Relaxed point defects in Ga4Se4Sb3 (P312)

Each is one defect in a periodic cell, named by the atoms that it adds and removes. Nearby atoms may have rearranged, and its site needn't be the most stable one. Unless it was free, the lattice is the bulk crystal's, which may come from another functional.

One Ga vacancy (Ga23Sb18Se24, charge -1), relaxed in r2SCAN+rVV10:
65
Lattice="11.0869 6.401 0 0 12.802 0 0 0 13.6675" pbc="T T T"
Ga 1.892 3.225 1.219
Ga 5.51 3.182 1.215
Ga 3.689 6.397 1.222
Ga 7.347 6.436 1.211
Ga 1.838 9.554 1.184
Ga 5.585 9.583 1.206
Ga 9.186 9.608 1.2
Ga 3.725 12.842 1.15
Ga 7.39 12.809 1.197
Ga 11.081 12.84 1.217
Ga 9.249 15.955 1.185
Se 1.654 11.851 1.916
Se 0 1.937 1.978
Se 9.415 5.437 1.958
Se 5.537 5.314 2.412
Se 1.823 5.355 2.424
Se 3.716 8.549 2.393
Se 5.527 11.74 2.374
Se 9.237 11.733 2.393
Se 7.391 14.946 2.397
Se 0.001 8.544 2.462
Se 7.388 8.535 2.481
Se 3.695 14.92 2.461
Sb 2.473 8.533 6.037
Sb 9.872 8.515 5.994
Sb 6.171 10.653 5.999
Sb 2.437 12.799 5.957
Sb 9.878 12.811 6.007
Sb 6.142 14.947 5.999
Sb 9.853 17.093 5.97
Sb 2.47 4.251 6.067
Sb 6.182 6.406 6.072
Sb 4.904 12.8 7.531
Sb 8.627 14.957 7.54
Sb 1.226 2.1 7.606
Sb 4.942 4.254 7.62
Sb 1.228 6.412 7.608
Sb 8.663 6.396 7.617
Sb 4.939 8.554 7.611
Sb 1.219 10.688 7.574
Sb 8.639 10.661 7.555
Se 3.697 2.147 11.168
Se 1.842 5.324 11.248
Se -0.001 8.524 11.169
Se 3.702 8.534 11.248
Se 7.4 8.529 11.166
Se 5.556 11.702 11.215
Se 9.258 11.741 11.239
Se 7.368 14.944 11.227
Se 5.554 5.335 11.255
Se 0.006 1.923 11.719
Se 1.668 11.834 11.663
Se 9.423 18.236 11.707
Ga 5.512 3.185 12.433
Ga 0.003 6.432 12.434
Ga 3.693 6.398 12.443
Ga 1.831 9.555 12.437
Ga 5.587 9.576 12.423
Ga 3.734 12.829 12.403
Ga 7.387 12.801 12.417
Ga 9.246 15.941 12.438
Ga 1.906 3.215 12.469
Ga 7.357 6.443 12.463
Ga 9.185 9.617 12.451
Ga 11.076 6.407 13.659

One Ga vacancy (Ga23Sb18Se24, charge -3), loosely relaxed in r2SCAN+rVV10:
65
Lattice="11.0869 6.401 0 0 12.802 0 0 0 13.6675" pbc="T T T"
Ga 2.01 3.104 1.248
Ga 3.696 6.412 1.211
Ga 7.4 6.425 1.207
Ga 9.249 9.582 1.213
Ga 5.566 9.668 1.222
Ga 0.069 12.726 1.241
Ga 7.338 12.735 1.219
Ga 11.06 12.814 1.215
Ga 5.418 15.905 1.245
Ga 9.244 15.998 1.224
Ga 1.833 9.646 1.258
Se 5.395 11.817 2.217
Se 0.039 2.121 2.345
Se 1.829 5.338 2.348
Se 5.555 5.321 2.341
Se 1.932 11.75 2.326
Se 9.217 5.338 2.402
Se 3.721 8.535 2.388
Se 7.406 8.538 2.428
Se 9.24 11.703 2.404
Se 7.393 14.918 2.351
Se 11.067 14.919 2.444
Se 3.716 2.163 2.601
Sb 6.152 10.672 5.924
Sb 2.457 4.264 5.978
Sb 6.165 6.411 5.975
Sb 2.442 8.539 6.008
Sb 9.856 8.531 5.981
Sb 2.455 12.801 5.974
Sb 9.86 12.822 6.014
Sb 6.155 14.936 5.979
Sb 9.869 17.064 6.027
Sb 4.931 8.555 7.539
Sb 8.595 10.666 7.528
Sb 4.927 12.789 7.532
Sb 1.239 2.132 7.56
Sb 4.922 4.273 7.561
Sb 1.24 6.402 7.59
Sb 8.614 6.418 7.577
Sb 1.248 10.683 7.6
Sb 8.604 14.944 7.601
Se 3.704 2.14 11.122
Se 7.406 8.538 11.215
Se 9.257 11.729 11.25
Se 11.084 14.937 11.244
Se 0.024 2.118 11.327
Se 1.845 5.316 11.315
Se 5.563 5.334 11.309
Se 3.686 8.543 11.287
Se 7.371 14.929 11.321
Se 9.248 18.124 11.265
Se 1.948 11.77 11.397
Se 5.456 11.778 11.39
Ga 7.415 6.427 12.445
Ga 9.24 9.594 12.444
Ga 1.978 3.126 12.456
Ga 5.426 3.133 12.452
Ga 3.699 6.415 12.457
Ga 1.832 9.637 12.484
Ga 5.567 9.635 12.452
Ga 0.048 12.744 12.478
Ga 7.366 12.748 12.459
Ga 11.076 12.815 12.453
Ga 9.241 15.995 12.456
Ga 3.692 12.947 13.327

One Ga vacancy (Ga23Sb18Se24, charge -2, atomic moments summing to 0.7 μB), loosely relaxed in r2SCAN+rVV10:
65
Lattice="11.0869 6.401 0 0 12.802 0 0 0 13.6675" pbc="T T T"
Ga 1.851 3.212 1.213
Ga 5.514 3.184 1.211
Ga 3.689 6.399 1.217
Ga 7.382 6.401 1.21
Ga 1.849 9.599 1.205
Ga 5.585 9.583 1.208
Ga 9.235 9.594 1.196
Ga 3.689 12.805 1.179
Ga 7.388 12.806 1.191
Ga 11.081 12.834 1.212
Ga 9.239 16.002 1.191
Se 0.005 1.992 2.113
Se 9.36 5.407 2.111
Se 1.71 11.814 2.095
Se 5.528 5.315 2.402
Se 1.828 5.359 2.41
Se 3.724 8.54 2.392
Se 7.401 8.529 2.442
Se 5.541 11.736 2.374
Se 9.232 11.736 2.38
Se 3.69 14.925 2.43
Se 7.389 14.936 2.384
Se 11.083 14.944 2.431
Sb 2.473 4.26 6.05
Sb 6.179 6.404 6.048
Sb 2.471 8.534 6.026
Sb 9.875 8.514 5.978
Sb 6.17 10.649 6
Sb 2.445 12.803 5.964
Sb 9.876 12.808 5.997
Sb 6.146 14.944 5.994
Sb 9.86 17.083 5.964
Sb 1.227 2.113 7.613
Sb 4.943 4.254 7.617
Sb 1.224 6.414 7.609
Sb 8.66 6.394 7.612
Sb 4.94 8.548 7.614
Sb 1.225 10.688 7.588
Sb 8.643 10.658 7.564
Sb 4.911 12.8 7.553
Sb 8.627 14.95 7.554
Se 3.689 2.139 11.206
Se 0 8.537 11.205
Se 7.403 8.525 11.202
Se 5.553 11.706 11.232
Se 9.252 11.756 11.244
Se 7.365 14.937 11.235
Se 1.846 5.335 11.255
Se 5.538 5.335 11.263
Se 3.7 8.536 11.26
Se 0.001 1.986 11.546
Se 1.716 11.811 11.529
Se 9.365 18.203 11.536
Ga 5.515 3.185 12.434
Ga 0.002 6.433 12.434
Ga 3.69 6.404 12.446
Ga 1.839 9.602 12.446
Ga 5.581 9.579 12.429
Ga 9.234 9.607 12.438
Ga 3.698 12.803 12.421
Ga 7.384 12.802 12.42
Ga 9.234 15.993 12.432
Ga 1.852 3.201 12.454
Ga 7.392 6.404 12.451
Ga 11.083 6.401 13.657

One Sb vacancy (Ga24Sb17Se24, charge +1), loosely relaxed in r2SCAN+rVV10:
65
Lattice="11.0869 6.401 0 0 12.802 0 0 0 13.6675" pbc="T T T"
Ga 1.872 3.218 1.19
Ga 5.548 3.203 1.194
Ga 0 6.42 1.212
Ga 3.702 6.412 1.214
Ga 7.383 6.435 1.195
Ga 1.847 9.622 1.238
Ga 5.559 9.614 1.212
Ga 9.229 9.598 1.183
Ga 0.02 12.806 1.207
Ga 3.699 12.809 1.214
Ga 7.387 12.821 1.214
Ga 9.239 16.005 1.222
Se 3.706 2.143 2.397
Se 0.017 2.155 2.356
Se 5.553 5.333 2.385
Se 1.845 5.352 2.39
Se 9.231 5.365 2.368
Se 0.002 8.546 2.428
Se 3.713 8.549 2.401
Se 7.398 8.55 2.419
Se 5.548 11.746 2.404
Se 9.235 11.725 2.369
Se 1.857 11.753 2.43
Se 7.39 14.95 2.414
Sb 2.604 4.029 5.836
Sb 9.797 17.09 5.833
Sb 9.845 8.534 5.903
Sb 9.875 12.802 5.873
Sb 6.089 6.414 6.081
Sb 2.402 8.508 6.086
Sb 6.096 10.762 6.373
Sb 6.231 14.818 6.44
Sb 1.208 6.027 7.407
Sb 8.639 6.386 7.542
Sb 8.836 10.66 7.562
Sb 4.841 4.277 7.682
Sb 4.835 8.508 7.714
Sb 0.806 10.186 7.741
Sb 9.086 14.967 7.671
Sb 0.841 2.838 7.782
Sb 4.932 12.809 7.892
Se 3.698 2.142 11.222
Se 1.857 5.348 11.246
Se 7.389 8.547 11.202
Se 1.861 11.746 11.249
Se 7.396 14.95 11.242
Se 5.554 5.357 11.257
Se 0.012 8.541 11.272
Se 3.679 8.549 11.285
Se 11.083 8.53 11.271
Se 5.556 11.744 11.261
Se 9.247 11.76 11.254
Se 9.247 18.134 11.262
Ga 1.859 3.214 12.427
Ga 5.542 3.207 12.426
Ga 7.399 6.429 12.431
Ga 5.557 9.596 12.438
Ga 9.223 9.609 12.42
Ga 0.01 12.795 12.448
Ga 3.694 12.821 12.441
Ga 7.401 12.825 12.446
Ga 0.011 6.409 12.451
Ga 3.697 6.405 12.453
Ga 1.841 9.626 12.472
Ga 9.243 16.006 12.453

One Sb vacancy (Ga24Sb17Se24, charge -1), relaxed in r2SCAN+rVV10:
65
Lattice="11.0869 6.401 0 0 12.802 0 0 0 13.6675" pbc="T T T"
Ga 1.856 3.198 1.199
Ga 5.535 3.195 1.209
Ga 3.703 6.405 1.217
Ga 7.392 6.408 1.224
Ga 1.842 9.606 1.242
Ga 5.554 9.59 1.224
Ga 9.228 9.583 1.196
Ga 0.007 12.792 1.237
Ga 3.69 12.805 1.21
Ga 7.387 12.802 1.166
Ga 11.082 12.821 1.198
Ga 9.261 16.001 1.222
Se 0.009 2.143 2.388
Se 3.692 2.131 2.412
Se 1.834 5.343 2.376
Se 5.544 5.321 2.408
Se 9.232 5.336 2.418
Se 0.002 8.529 2.444
Se 3.705 8.533 2.415
Se 7.398 8.534 2.436
Se 1.859 11.738 2.439
Se 5.551 11.747 2.378
Se 9.228 11.723 2.353
Se 7.403 14.926 2.372
Sb 2.564 4.179 5.857
Sb 9.736 12.656 5.918
Sb 6.052 14.988 5.905
Sb 6.218 6.539 6.09
Sb 9.937 8.51 6.069
Sb 2.457 8.626 6.146
Sb 6.003 10.767 6.138
Sb 9.953 17.102 6.145
Sb 4.941 4.34 7.504
Sb 1.045 5.934 7.528
Sb 8.521 10.578 7.463
Sb 8.346 14.608 7.568
Sb 8.689 6.411 7.661
Sb 4.873 8.587 7.697
Sb 1.19 10.567 7.657
Sb 0.976 2.881 7.865
Sb 5.682 12.999 7.933
Se 0.001 8.537 11.233
Se 7.385 8.526 11.228
Se 9.251 11.734 11.233
Se 3.697 14.933 11.22
Se 1.858 5.334 11.264
Se 5.551 5.341 11.261
Se 3.674 8.537 11.283
Se 11.075 8.515 11.282
Se 1.847 11.737 11.276
Se 5.53 11.701 11.273
Se 7.39 14.954 11.261
Se 9.243 18.126 11.278
Ga 1.858 3.194 12.435
Ga 5.528 3.198 12.444
Ga 9.221 9.597 12.435
Ga 3.691 12.814 12.448
Ga 7.393 12.799 12.409
Ga 11.082 12.811 12.436
Ga 3.7 6.399 12.458
Ga 7.391 6.408 12.454
Ga 1.829 9.602 12.47
Ga 5.549 9.576 12.461
Ga -0.001 12.788 12.478
Ga 9.252 15.996 12.459

One Sb vacancy (Ga24Sb17Se24, charge -3), loosely relaxed in r2SCAN+rVV10:
65
Lattice="11.0869 6.401 0 0 12.802 0 0 0 13.6675" pbc="T T T"
Ga 1.75 3.147 1.185
Ga 5.413 3.13 1.226
Ga 3.577 6.333 1.213
Ga 7.278 6.338 1.245
Ga 5.425 9.53 1.221
Ga 9.123 9.539 1.206
Ga 1.728 9.561 1.217
Ga 7.272 12.733 1.173
Ga 10.955 12.746 1.205
Ga 3.58 12.783 1.214
Ga 9.112 15.949 1.221
Ga 10.964 19.126 1.225
Se 1.713 5.282 2.394
Se 5.421 5.267 2.431
Se 3.577 8.462 2.407
Se 7.283 8.487 2.437
Se 10.99 8.474 2.374
Se 1.741 11.689 2.429
Se 5.423 11.684 2.385
Se 9.107 11.669 2.403
Se 7.278 14.851 2.392
Se 10.967 14.882 2.422
Se 3.562 2.093 2.461
Se 9.117 5.275 2.452
Sb 2.742 4.314 5.881
Sb 10.158 12.986 5.865
Sb 10.267 8.675 6.042
Sb 6.323 14.994 5.971
Sb 6.492 6.592 6.097
Sb 2.822 8.937 6.081
Sb 6.369 10.923 6.139
Sb 10.372 17.324 6.11
Sb 1.604 6.582 7.316
Sb 8.977 10.846 7.429
Sb 8.858 15.129 7.367
Sb 5.169 4.385 7.479
Sb 8.991 6.602 7.603
Sb 5.251 8.74 7.639
Sb 1.234 2.97 7.886
Sb 5.988 13.054 8.017
Sb 1.186 10.145 8.097
Se 1.723 5.272 11.235
Se 1.734 11.704 11.243
Se 9.129 11.673 11.227
Se 3.613 14.848 11.197
Se 10.982 14.868 11.235
Se 5.424 5.279 11.286
Se 3.56 8.477 11.274
Se 7.291 8.455 11.251
Se 10.974 8.47 11.275
Se 5.41 11.634 11.273
Se 7.276 14.881 11.26
Se 9.114 18.049 11.286
Ga 1.783 3.132 12.415
Ga 9.125 9.548 12.447
Ga 1.716 9.57 12.447
Ga 7.273 12.725 12.412
Ga 10.962 12.742 12.446
Ga 3.554 6.332 12.453
Ga 7.274 6.332 12.479
Ga 5.433 9.511 12.458
Ga 3.578 12.742 12.459
Ga 5.419 15.927 12.46
Ga 9.134 15.914 12.469
Ga 10.968 19.133 12.462

One Sb vacancy (Ga24Sb17Se24, charge -2, atomic moments summing to 0.4 μB), loosely relaxed in r2SCAN+rVV10:
65
Lattice="11.0869 6.401 0 0 12.802 0 0 0 13.6675" pbc="T T T"
Ga 1.741 3.134 1.185
Ga 5.409 3.126 1.224
Ga 3.576 6.334 1.222
Ga 7.27 6.342 1.236
Ga 1.724 9.533 1.237
Ga 5.43 9.525 1.217
Ga 9.112 9.533 1.203
Ga 3.567 12.746 1.216
Ga 7.269 12.727 1.165
Ga 10.954 12.738 1.213
Ga 9.134 15.938 1.217
Ga 10.964 19.128 1.234
Se 3.565 2.066 2.431
Se 1.712 5.268 2.395
Se 5.421 5.258 2.426
Se 9.108 5.267 2.429
Se 3.587 8.463 2.413
Se 7.279 8.479 2.435
Se 10.981 8.479 2.377
Se 1.733 11.671 2.436
Se 5.423 11.676 2.381
Se 9.1 11.661 2.396
Se 7.285 14.854 2.372
Se 10.966 14.863 2.435
Sb 2.815 4.318 5.934
Sb 10.146 12.914 5.889
Sb 6.378 15.054 5.983
Sb 10.329 17.294 6.047
Sb 6.488 6.625 6.08
Sb 10.285 8.685 6.061
Sb 2.769 8.834 6.104
Sb 6.346 10.93 6.132
Sb 1.533 6.413 7.418
Sb 8.915 10.807 7.445
Sb 8.865 15.039 7.417
Sb 5.237 4.426 7.517
Sb 9.001 6.577 7.575
Sb 5.211 8.74 7.646
Sb 1.452 10.673 7.819
Sb 1.257 2.981 7.914
Sb 6.035 13.084 8.006
Se 1.719 5.269 11.247
Se 7.273 8.463 11.241
Se 9.128 11.673 11.229
Se 3.592 14.865 11.21
Se 10.973 14.874 11.25
Se 5.42 5.278 11.292
Se 3.555 8.469 11.277
Se 10.961 8.458 11.269
Se 5.4 11.642 11.265
Se 1.724 11.685 11.298
Se 7.269 14.885 11.253
Se 9.108 18.059 11.276
Ga 1.75 3.13 12.418
Ga 9.111 9.543 12.441
Ga 7.27 12.728 12.403
Ga 10.958 12.741 12.449
Ga 5.411 3.126 12.457
Ga 3.554 6.328 12.465
Ga 7.267 6.347 12.469
Ga 10.952 6.33 12.475
Ga 1.714 9.541 12.47
Ga 5.426 9.518 12.455
Ga 3.574 12.759 12.458
Ga 9.124 15.927 12.457

One Se vacancy (Ga24Sb18Se23, charge -2), loosely relaxed in r2SCAN+rVV10:
65
Lattice="11.0869 6.401 0 0 12.802 0 0 0 13.6675" pbc="T T T"
Ga 1.993 2.802 1.189
Ga 0.077 6.303 1.219
Ga 3.708 6.289 1.171
Ga 7.321 6.297 1.228
Ga 9.231 9.52 1.221
Ga 5.442 15.568 1.212
Ga 9.288 15.938 1.228
Ga 1.906 9.688 1.277
Ga 5.519 9.678 1.287
Ga 0.029 12.779 1.253
Ga 7.383 12.777 1.287
Ga 3.727 13.716 1.265
Se 1.908 5.12 2.303
Se 5.484 5.081 2.321
Se 0.086 8.488 2.408
Se 3.713 8.452 2.379
Se 7.342 8.477 2.414
Se 11.046 8.499 2.423
Se 9.266 11.665 2.386
Se 1.96 11.867 2.374
Se 5.439 11.854 2.376
Se 9.23 18.096 2.378
Se 7.498 14.906 2.455
Sb 2.472 4.258 6.034
Sb 6.151 6.397 5.985
Sb 9.847 8.527 6.033
Sb 2.457 8.564 6.024
Sb 6.139 10.667 6.023
Sb 9.844 12.794 5.99
Sb 6.117 14.922 6.028
Sb 9.875 17.067 6.014
Sb 2.47 12.832 6.072
Sb 1.216 2.157 7.635
Sb 4.932 4.279 7.605
Sb 1.211 6.42 7.57
Sb 8.599 6.389 7.584
Sb 4.931 8.516 7.597
Sb 1.227 10.681 7.629
Sb 8.607 10.67 7.586
Sb 4.933 12.794 7.645
Sb 8.621 14.929 7.563
Se 3.686 2.216 11.112
Se 1.838 5.376 11.184
Se 5.567 5.392 11.191
Se 11.019 8.515 11.198
Se 7.402 14.92 11.242
Se 0.028 8.576 11.282
Se 3.685 8.584 11.304
Se 7.35 8.565 11.283
Se 1.887 11.803 11.34
Se 9.243 11.753 11.312
Se 9.239 18.126 11.304
Se 5.515 11.784 11.362
Ga 1.803 3.224 12.42
Ga 5.526 3.231 12.438
Ga 3.695 6.396 12.403
Ga 0.036 6.417 12.452
Ga 7.365 6.412 12.459
Ga 11.083 6.433 12.483
Ga 5.528 9.646 12.523
Ga 9.234 9.587 12.457
Ga 1.855 9.664 12.512
Ga 7.387 12.832 12.517
Ga 9.226 15.981 12.464
Ga 3.695 13.013 12.564

One Se vacancy (Ga24Sb18Se23, charge -4), relaxed in r2SCAN+rVV10:
65
Lattice="11.0869 6.401 0 0 12.802 0 0 0 13.6675" pbc="T T T"
Ga 5.406 3.129 1.213
Ga 3.608 6.35 1.243
Ga 1.83 9.645 1.232
Ga 5.633 9.557 1.239
Ga 7.471 12.753 1.218
Ga 3.617 12.868 1.219
Ga 9.247 16.114 1.235
Ga 1.321 2.943 1.283
Ga 7.449 6.468 1.257
Ga 11.072 12.735 1.27
Ga 0.029 0.593 1.367
Ga 9.745 9.299 1.401
Se 5.533 5.303 2.309
Se 5.526 11.761 2.316
Se 7.38 14.95 2.325
Se 9.266 5.402 2.443
Se 3.704 8.53 2.352
Se 1.823 11.739 2.394
Se 9.233 11.673 2.436
Se 11.058 14.945 2.378
Se 3.58 2.15 2.45
Se 1.816 5.334 2.484
Se 7.393 8.537 2.513
Sb 9.944 8.533 5.907
Sb 6.153 10.637 5.948
Sb 6.163 6.411 5.968
Sb 2.457 8.526 5.982
Sb 2.488 12.826 6.021
Sb 9.866 12.826 6.012
Sb 6.175 14.936 6.037
Sb 9.866 17.043 5.992
Sb 2.502 4.27 6.071
Sb 8.651 6.44 7.491
Sb 8.634 10.623 7.502
Sb 1.251 2.151 7.627
Sb 4.968 4.263 7.622
Sb 1.24 6.423 7.611
Sb 4.935 8.538 7.555
Sb 1.256 10.668 7.562
Sb 4.955 12.799 7.597
Sb 8.637 14.939 7.62
Se 3.729 14.893 11.054
Se 1.834 5.333 11.222
Se 9.207 5.317 11.189
Se 7.393 8.513 11.183
Se 11.072 8.535 11.231
Se 1.845 11.75 11.249
Se 9.265 11.752 11.201
Se 0 8.535 11.307
Se 3.692 8.532 11.321
Se 5.556 11.71 11.322
Se 7.385 14.941 11.334
Se 5.535 5.337 11.354
Ga 5.435 3.137 12.441
Ga 3.665 12.861 12.426
Ga 1.9 3.145 12.507
Ga 3.625 6.372 12.482
Ga 7.44 6.435 12.464
Ga 1.843 9.65 12.471
Ga 5.615 9.554 12.472
Ga 7.453 12.762 12.459
Ga 11.083 12.753 12.476
Ga 9.244 16.065 12.469
Ga 11.041 6.428 12.573
Ga 9.25 9.599 12.59

One Se vacancy (Ga24Sb18Se23, charge -3, atomic moments summing to 0.5 μB), loosely relaxed in r2SCAN+rVV10:
65
Lattice="11.0869 6.401 0 0 12.802 0 0 0 13.6675" pbc="T T T"
Ga 7.45 6.454 1.231
Ga 5.655 9.544 1.222
Ga 11.069 12.746 1.236
Ga 7.473 12.756 1.215
Ga 0.167 0.539 1.319
Ga 1.369 2.775 1.306
Ga 3.632 6.297 1.261
Ga 9.648 9.384 1.265
Ga 1.854 9.604 1.254
Ga 3.66 12.825 1.283
Ga 5.477 15.948 1.265
Ga 9.305 16.104 1.259
Se 1.774 5.192 2.386
Se 5.572 5.312 2.372
Se 9.348 5.474 2.383
Se 0.009 8.509 2.423
Se 3.732 8.484 2.365
Se 7.473 8.545 2.447
Se 1.845 11.697 2.431
Se 5.567 11.726 2.351
Se 9.249 11.664 2.407
Se 7.438 14.954 2.362
Se 3.643 2.136 2.474
Sb 9.944 8.542 5.909
Sb 2.517 4.285 6.043
Sb 6.188 6.435 5.99
Sb 2.48 8.533 5.997
Sb 6.176 10.626 5.959
Sb 2.495 12.834 5.992
Sb 9.894 12.816 6.017
Sb 6.188 14.935 5.992
Sb 9.874 17.045 5.966
Sb 8.686 6.439 7.502
Sb 8.648 10.625 7.51
Sb 1.251 10.682 7.547
Sb 1.277 2.155 7.597
Sb 4.988 4.259 7.595
Sb 1.262 6.424 7.61
Sb 4.951 8.553 7.582
Sb 4.96 12.805 7.554
Sb 8.646 14.941 7.588
Se 7.316 8.508 11.113
Se 9.223 11.816 11.141
Se 3.648 2.129 11.24
Se 10.979 8.569 11.192
Se 1.814 5.302 11.296
Se 5.511 5.333 11.331
Se 9.213 5.342 11.262
Se 3.643 8.529 11.336
Se 5.517 11.735 11.325
Se 1.823 11.763 11.304
Se 7.353 14.974 11.344
Se 11.061 14.953 11.281
Ga 7.384 6.46 12.446
Ga 1.728 3.132 12.535
Ga 5.45 3.181 12.501
Ga 3.632 6.371 12.503
Ga 11.033 6.5 12.54
Ga 1.8 9.636 12.495
Ga 5.583 9.563 12.451
Ga 9.099 9.672 12.492
Ga 3.65 12.838 12.506
Ga 7.424 12.785 12.45
Ga 11.033 12.787 12.452
Ga 9.236 16.055 12.492

One interstitial Ga atom (Ga25Sb18Se24, charge +3), relaxed in r2SCAN+rVV10:
67
Lattice="11.0869 6.401 0 0 12.802 0 0 0 13.6675" pbc="T T T"
Ga 3.683 14.913 -0.001
Ga 3.692 6.426 1.223
Ga 7.41 6.444 1.23
Ga 1.808 9.561 1.225
Ga 5.574 9.575 1.234
Ga 9.186 9.601 1.228
Ga 7.408 12.785 1.229
Ga 11.064 12.844 1.222
Ga 9.287 16.006 1.22
Ga 11.072 19.187 1.221
Ga 3.697 12.676 1.337
Ga 1.782 3.257 1.355
Ga 5.607 16.038 1.357
Se 9.227 5.335 2.417
Se 1.84 5.392 2.433
Se 5.544 5.37 2.428
Se 11.059 8.52 2.411
Se 3.697 8.553 2.406
Se 1.807 11.7 2.435
Se 9.25 11.726 2.419
Se 7.439 14.921 2.416
Se 7.392 8.533 2.488
Se 5.581 11.717 2.458
Se 11.078 14.931 2.481
Se 3.694 14.93 2.663
Sb 6.136 6.409 5.995
Sb 9.843 8.532 6.009
Sb 6.163 10.678 6.028
Sb 2.433 4.28 6.078
Sb 2.444 8.54 6.082
Sb 2.443 12.8 6.094
Sb 9.883 12.812 6.102
Sb 6.194 14.924 6.063
Sb 9.882 17.05 6.085
Sb 8.596 6.407 7.542
Sb 1.183 2.139 7.609
Sb 4.932 4.276 7.565
Sb 4.942 8.536 7.563
Sb 8.619 10.65 7.584
Sb 4.943 12.8 7.595
Sb 8.636 14.94 7.641
Sb 1.249 6.411 7.664
Sb 1.234 10.665 7.656
Se 3.696 14.93 10.89
Se 1.854 5.373 11.239
Se 7.392 8.529 11.21
Se 5.599 11.697 11.234
Se 11.084 14.929 11.198
Se 5.555 5.382 11.26
Se 3.695 8.548 11.282
Se 11.036 8.517 11.264
Se 1.817 11.716 11.255
Se 9.256 11.732 11.27
Se 7.42 14.908 11.27
Se 9.234 18.124 11.261
Ga 1.811 3.222 12.277
Ga 5.559 3.214 12.269
Ga 3.715 12.742 12.272
Ga 3.698 6.417 12.46
Ga 7.419 6.435 12.462
Ga 1.813 9.564 12.456
Ga 5.574 9.572 12.464
Ga 9.188 9.602 12.462
Ga 7.409 12.777 12.466
Ga 11.076 12.835 12.453
Ga 9.283 15.998 12.453
Ga 11.069 19.19 12.46

One interstitial Ga atom (Ga25Sb18Se24, charge -1), relaxed in r2SCAN+rVV10:
67
Lattice="11.0869 6.401 0 0 12.802 0 0 0 13.6675" pbc="T T T"
Ga 1.845 3.132 1.168
Ga 3.699 6.321 1.151
Ga 7.369 6.369 1.179
Ga 1.834 9.522 1.215
Ga 5.56 9.495 1.151
Ga 9.221 9.504 1.214
Ga 0.011 12.721 1.174
Ga 3.695 12.721 1.208
Ga 11.073 12.741 1.21
Ga 5.556 15.913 1.206
Ga 9.221 15.912 1.208
Ga 7.394 12.734 1.253
Se 1.848 5.271 2.35
Se 9.224 18.083 2.334
Se 0.018 2.05 2.369
Se 5.54 5.256 2.363
Se 3.712 8.44 2.351
Se 7.382 8.462 2.437
Se 5.534 11.623 2.379
Se 9.246 11.635 2.41
Se 1.841 11.657 2.401
Se 3.686 14.87 2.391
Se 11.079 14.863 2.425
Se 7.389 14.866 2.455
Ga 5.092 13.629 4.853
Sb 2.459 4.307 5.86
Sb 2.33 8.676 5.876
Sb 9.671 17.35 5.922
Sb 6.02 6.635 6.035
Sb 9.763 8.846 6.003
Sb 6.079 11.033 6.148
Sb 2.609 12.963 6.07
Sb 9.732 13.157 6.135
Sb 6.267 15.183 6.818
Sb 1.253 6.47 7.384
Sb 1.211 2.298 7.488
Sb 8.534 6.688 7.534
Sb 4.708 8.769 7.519
Sb 0.904 10.532 7.569
Sb 4.652 4.654 7.699
Sb 8.586 10.969 7.654
Sb 4.791 12.959 7.958
Sb 9.376 15.385 7.982
Se 0.003 2.042 11.232
Se 1.849 5.235 11.211
Se 0.038 8.433 11.246
Se 3.683 8.445 11.217
Se 7.436 8.434 11.158
Se 1.881 11.649 11.229
Se 3.723 14.847 11.232
Se 7.409 14.823 11.243
Se 9.259 18.023 11.245
Se 5.58 5.236 11.254
Se 5.575 11.616 11.295
Se 9.251 11.653 11.307
Ga 1.862 3.114 12.408
Ga 3.699 6.307 12.392
Ga 7.417 6.336 12.418
Ga 5.583 9.436 12.401
Ga 1.864 9.522 12.449
Ga 9.238 9.487 12.443
Ga 0.022 12.706 12.414
Ga 3.712 12.715 12.441
Ga 5.576 15.898 12.443
Ga 9.265 15.887 12.44
Ga 0.03 6.318 12.456
Ga 7.396 12.719 12.49

One interstitial Ga atom (Ga25Sb18Se24, charge -3), relaxed in r2SCAN+rVV10:
67
Lattice="11.0869 6.401 0 0 12.802 0 0 0 13.6675" pbc="T T T"
Ga 7.258 6.612 1.073
Ga 9.04 9.573 1.117
Ga 1.725 3.207 1.18
Ga 5.444 3.225 1.248
Ga 10.973 6.405 1.157
Ga 3.604 6.496 1.168
Ga 5.183 9.943 1.194
Ga 10.995 12.839 1.226
Ga 9.148 16.046 1.21
Ga 1.782 9.547 1.274
Ga 3.743 12.749 1.375
Ga 7.198 12.789 1.377
Se 5.483 5.415 2.297
Se 9.078 5.424 2.314
Se 10.941 8.544 2.319
Se 3.55 2.204 2.433
Se 1.759 5.345 2.359
Se 7.184 8.663 2.361
Se 1.724 11.739 2.376
Se 9.167 11.697 2.358
Se 7.327 15.006 2.43
Se 3.559 8.488 2.534
Se 10.952 14.955 2.457
Se 5.482 11.99 2.895
Ga 3.371 14.476 5.566
Sb 3.238 11.813 5.727
Sb 9.994 17.142 5.931
Sb 6.1 14.996 6.004
Sb 6.404 6.589 6.139
Sb 10.143 8.741 6.064
Sb 2.621 4.657 6.225
Sb 2.677 8.6 6.289
Sb 6.507 10.751 6.281
Sb 10.109 13.008 6.253
Sb 1.559 2.349 7.53
Sb 5.17 4.419 7.638
Sb 8.955 6.531 7.564
Sb 1.259 10.766 7.59
Sb 5.097 12.815 7.72
Sb 8.822 15.182 7.698
Sb 5.188 8.654 7.801
Sb 9.021 10.778 7.788
Sb 1.402 6.602 7.924
Se 7.519 8.431 10.819
Se 3.505 8.45 11.105
Se 11.056 8.464 11.206
Se 9.194 18.008 11.214
Se 1.754 5.213 11.276
Se 5.468 5.293 11.296
Se 3.683 14.8 11.332
Se 7.29 14.821 11.349
Se 11.032 14.888 11.266
Se 5.518 11.487 11.361
Se 1.863 11.691 11.386
Se 9.132 11.743 11.381
Ga 7.356 6.499 12.305
Ga 9.119 9.479 12.324
Ga 1.8 3.084 12.443
Ga 3.586 6.405 12.403
Ga 11.003 19.14 12.406
Ga 5.574 9.071 12.495
Ga 1.826 9.511 12.493
Ga 11.038 12.772 12.472
Ga 9.176 15.92 12.457
Ga 5.474 15.96 12.496
Ga 3.779 12.629 12.599
Ga 7.212 12.68 12.593
